Relaxed point defects in TaAuCuAgTe4 (P-42m)

Each is one defect in a periodic cell, named by the atoms that it adds and removes. Nearby atoms may have rearranged, and its site needn't be the most stable one. Unless it was free, the lattice is the bulk crystal's, which may come from another functional.

One interstitial H atom (Ag8Au8Cu8HTa8Te32, charge +1), loosely relaxed in r2SCAN+rVV10:
65
Lattice="12.1248 0 0 0 12.1248 0 0 0 12.6855" pbc="T T T"
Ta 11.991 0.033 0.049
Au 0.113 9.12 0.04
Au 3.006 0.29 0.298
H 3.71 1.303 1.336
Te 7.587 1.503 1.589
Te 4.549 4.457 1.58
Te 10.489 4.606 1.584
Te 1.591 7.563 1.632
Te 7.533 7.632 1.586
Te 4.498 10.506 1.617
Te 10.508 10.501 1.589
Te 1.204 1.691 1.734
Ag 6.057 6.027 3.231
Ag 12.112 6.054 3.245
Ag 6.083 12.05 3.245
Ag 11.984 12.01 3.3
Te 4.482 1.533 4.841
Te 10.498 1.544 4.934
Te 7.638 4.448 4.859
Te 1.565 4.467 4.864
Te 4.47 7.607 4.852
Te 10.517 7.61 4.871
Te 1.554 10.524 4.87
Te 7.671 10.52 4.907
Cu 6.043 3.003 6.317
Cu 12.118 3.016 6.337
Cu 3.021 6.039 6.335
Ta 6.051 6.03 6.315
Cu 9.078 6.022 6.348
Ta 12.11 6.042 6.332
Cu 6.051 9.055 6.324
Cu 12.094 9.066 6.326
Cu 3.023 12.104 6.325
Ta 6.049 12.089 6.33
Ta 0.001 12.102 6.37
Cu 9.087 12.084 6.445
Te 1.605 1.582 7.791
Te 7.598 1.565 7.822
Te 4.463 4.438 7.772
Te 10.537 4.456 7.808
Te 1.576 7.628 7.784
Te 7.63 7.612 7.789
Te 4.448 10.486 7.763
Te 10.584 10.508 7.869
Ag 6.039 6.023 9.378
Ag 12.094 6.076 9.403
Ag 0.087 12.12 9.449
Ag 5.994 12.078 9.383
Te 4.506 1.538 11.022
Te 10.498 1.469 11.007
Te 1.486 4.491 11.041
Te 7.65 4.549 11.013
Te 4.453 7.536 10.994
Te 10.648 7.711 11.037
Te 7.54 10.534 11.018
Te 1.679 10.778 11.273
Au 6.127 3.021 12.604
Au 11.926 3.084 12.586
Ta 6.045 6.038 12.633
Au 9.078 6.199 12.606
Au 5.964 9.046 12.603
Au 9.023 12.045 12.647
Au 3.023 5.985 12.672
Ta 12.119 6.096 12.666
Ta 6.028 12.085 12.659

One interstitial H atom (Ag8Au8Cu8HTa8Te32, charge -1), loosely relaxed in r2SCAN+rVV10:
65
Lattice="12.1248 0 0 0 12.1248 0 0 0 12.6855" pbc="T T T"
Au 12.097 2.989 0.005
Ta 0.012 6.035 0.005
Au 3.059 6.075 0.002
Au 9.09 6.089 0.026
Au 12.081 9.083 0.033
Ta 5.939 0.109 0.253
H 4.964 1.085 1.328
Te 1.542 1.487 1.603
Te 4.562 4.509 1.602
Te 10.568 4.507 1.624
Te 1.541 7.603 1.624
Te 7.56 7.687 1.554
Te 10.485 10.615 1.558
Te 7.734 1.616 1.711
Te 4.433 10.437 1.712
Ag 6.087 6.099 3.23
Ag 12.076 12.089 3.231
Ag 12.118 6.053 3.256
Ag 6.054 12.119 3.276
Te 4.476 1.578 4.905
Te 10.535 1.568 4.874
Te 1.573 4.478 4.881
Te 7.63 4.486 4.874
Te 4.484 7.642 4.873
Te 10.542 7.635 4.875
Te 1.566 10.547 4.875
Te 7.626 10.553 4.905
Cu 12.114 3.022 6.341
Cu 3.031 6.06 6.339
Ta 6.059 6.063 6.338
Cu 9.088 6.058 6.343
Ta 12.121 6.057 6.342
Cu 12.118 9.091 6.344
Ta 12.114 12.118 6.339
Ta 6.051 0.001 6.376
Cu 9.077 0.016 6.363
Cu 6.07 3.025 6.365
Cu 6.038 9.102 6.36
Cu 3.03 12.107 6.362
Te 1.564 1.566 7.814
Te 4.485 4.491 7.815
Te 10.544 4.477 7.808
Te 1.578 7.634 7.807
Te 7.638 7.643 7.802
Te 10.533 10.539 7.803
Te 7.617 1.559 7.859
Te 4.491 10.558 7.856
Ag 12.077 0.017 9.433
Ag 0.031 6.023 9.431
Ag 6.033 6.101 9.432
Ag 6.149 12.024 9.596
Te 7.865 10.309 10.819
Te 7.641 4.558 11.019
Te 1.487 10.529 11.023
Te 4.53 1.516 11.077
Te 10.512 1.497 11.097
Te 1.561 4.487 11.094
Te 10.604 7.57 11.052
Te 4.551 7.663 11.097
Au 6.098 9.418 12.587
Au 8.757 12.075 12.587
Au 6.176 3.062 12.651
Ta 6.078 6.08 12.666
Au 2.986 11.994 12.652
Ta 12.094 12.096 12.668

One interstitial H atom (Ag8Au8Cu8HTa8Te32, atomic moments summing to 0.7 μB), loosely relaxed in r2SCAN+rVV10:
65
Lattice="12.1248 0 0 0 12.1248 0 0 0 12.6855" pbc="T T T"
Au 0.041 9.139 0.041
Au 8.945 12.084 0.021
Ta 12.051 0.055 0.088
Ta 5.911 12.121 0.086
Au 2.99 0.234 0.279
H 4.547 0.918 0.975
Te 4.541 4.464 1.545
Te 7.522 1.548 1.646
Te 10.491 4.613 1.601
Te 1.565 7.591 1.622
Te 7.541 7.637 1.567
Te 10.505 10.561 1.624
Te 4.44 10.384 1.697
Te 1.332 1.681 1.764
Ag 6.057 6.022 3.203
Ag 12.109 6.073 3.248
Ag 6.018 12.01 3.25
Ag 11.999 12.088 3.309
Te 7.63 4.449 4.849
Te 4.467 7.601 4.822
Te 4.453 1.523 4.852
Te 1.541 4.461 4.862
Te 10.516 7.63 4.876
Te 1.524 10.533 4.877
Te 7.654 10.525 4.901
Te 10.478 1.555 4.959
Cu 6.032 2.996 6.302
Cu 3.016 6.037 6.303
Ta 6.043 6.03 6.299
Cu 9.073 6.029 6.331
Ta 12.103 6.049 6.333
Cu 6.033 9.054 6.299
Cu 12.088 9.075 6.349
Cu 3 12.085 6.338
Ta 6.032 12.086 6.333
Cu 12.104 3.017 6.357
Cu 9.063 12.083 6.439
Ta 12.095 12.102 6.383
Te 1.572 1.562 7.812
Te 7.577 1.56 7.821
Te 4.459 4.448 7.763
Te 10.529 4.475 7.815
Te 1.582 7.622 7.778
Te 7.615 7.617 7.769
Te 4.449 10.479 7.769
Te 10.551 10.51 7.878
Ag 6.03 6.036 9.373
Ag 12.099 6.088 9.413
Ag 5.985 12.075 9.396
Ag 0.008 0.004 9.481
Te 4.478 1.559 10.958
Te 7.652 4.553 10.991
Te 4.481 7.57 11.003
Te 10.62 7.706 11.035
Te 7.564 10.557 11.016
Te 10.492 1.498 11.092
Te 1.476 4.507 11.063
Te 1.613 10.737 11.228
Au 6.109 3.029 12.541
Ta 6.052 6.052 12.624
Au 9.074 6.174 12.606
Au 5.988 9.131 12.615
Au 11.982 3.076 12.669
Au 3.019 6.03 12.663
Ta 12.103 6.104 12.672
